Relaxed crystal structures

Nb5Pt3O (P63/mcm), relaxed in r2SCAN:
{"group": "P6_3/mcm", "cell": {"a": 7.997, "c": 5.035}, "sites": [["Nb", "4d", "1/3", "2/3", 0], ["Nb", "6g", 0.237, 0, 0.25], ["Pt", "6g", 0.5957, 0, 0.25], ["O", "2b", 0, 0, 0]]}

Hf5PdSb3 (P63/mcm), relaxed in r2SCAN:
{"group": "P6_3/mcm", "cell": {"a": 8.621, "c": 5.737}, "sites": [["Hf", "4d", "1/3", "2/3", 0], ["Hf", "6g", 0.2724, 0, 0.25], ["Pd", "2b", 0, 0, 0], ["Sb", "6g", 0.6164, 0, 0.25]]}

Nb5Ga3B (P63/mcm), relaxed in r2SCAN:
{"group": "P6_3/mcm", "cell": {"a": 7.787, "c": 5.329}, "sites": [["Nb", "4d", "1/3", "2/3", 0], ["Nb", "6g", 0.2427, 0, 0.25], ["Ga", "6g", 0.5994, 0, 0.25], ["B", "2b", 0, 0, 0]]}
